Relaxed crystal structures

SrYbCuS3 (Cmcm), relaxed in r2SCAN:
{"group": "Cmcm", "cell": {"a": 3.907, "b": 13.004, "c": 10.138}, "sites": [["Sr", "4c", 0, 0.7488, 0.25], ["Cu", "4c", 0, 0.4725, 0.25], ["Yb", "4a", 0, 0, 0], ["S", "8f", 0, 0.3641, 0.0696], ["S", "4c", 0, 0.0734, 0.25]]}

SrCuFeS3 (Cmcm), relaxed in r2SCAN:
{"group": "Cmcm", "cell": {"a": 3.763, "b": 12.806, "c": 9.459}, "sites": [["Sr", "4c", 0, 0.7501, 0.25], ["Cu", "4c", 0, 0.47, 0.25], ["Fe", "4a", 0, 0, 0], ["S", "8f", 0, 0.3712, 0.0504], ["S", "4c", 0, 0.0702, 0.25]]}

SrCuVS3 (Cmcm), relaxed in r2SCAN:
{"group": "Cmcm", "cell": {"a": 3.774, "b": 12.817, "c": 9.354}, "sites": [["Sr", "4c", 0, 0.7516, 0.25], ["Cu", "4c", 0, 0.4718, 0.25], ["V", "4a", 0, 0, 0], ["S", "8f", 0, 0.3723, 0.0503], ["S", "4c", 0, 0.0708, 0.25]]}

SrCuOCl2 (C2/c), relaxed in r2SCAN:
{"group": "I2/a", "cell": {"a": 6.309, "b": 8.901, "c": 8.693, "beta": 95.44}, "sites": [["Cu", "4a", 0, 0, 0], ["Sr", "4c", 0.75, 0.25, 0.25], ["O", "4e", 0.25, 0.8786, 0], ["Cl", "8f", 0.1307, 0.0741, 0.2579]]}

SrCuF4 (Cmc21), relaxed in r2SCAN:
{"group": "Cmc2_1", "cell": {"a": 3.912, "b": 14.41, "c": 5.803}, "sites": [["Sr", "4a", 0, 0.8389, 0.454], ["Cu", "4a", 0, 0.4172, 0.012], ["F", "4a", 0, 0.3053, 0.1886], ["F", "4a", 0, 0.3242, 0.7168], ["F", "4a", 0, 0.4634, 0.3904], ["F", "4a", 0, 0.9189, 0.0396]]}

SrCu2ZnO4 (I4mm), relaxed in r2SCAN:
{"group": "I4mm", "cell": {"a": 5.477, "c": 6.927}, "sites": [["Zn", "2a", 0, 0, 0.08], ["Sr", "2a", 0, 0, 0.6648], ["Cu", "4b", 0, 0.5, -0.0585], ["O", "8c", 0.2391, 0.2391, -0.0413]]}

SrCu2ZnO4 (I4mm), relaxed in HSE06:
{"group": "I4mm", "cell": {"a": 5.502, "c": 7.138}, "sites": [["Zn", "2a", 0, 0, 0.08], ["Sr", "2a", 0, 0, 0.6729], ["Cu", "4b", 0, 0.5, -0.0418], ["O", "8c", 0.2403, 0.2403, -0.0241]]}

SrPbCu2O4 (I4mm), relaxed in r2SCAN:
{"group": "I4mm", "cell": {"a": 5.532, "c": 7.084}, "sites": [["Pb", "2a", 0, 0, 0.185], ["Sr", "2a", 0, 0, 0.6992], ["Cu", "4b", 0, 0.5, -0.0438], ["O", "8c", 0.245, 0.245, -0.0353]]}
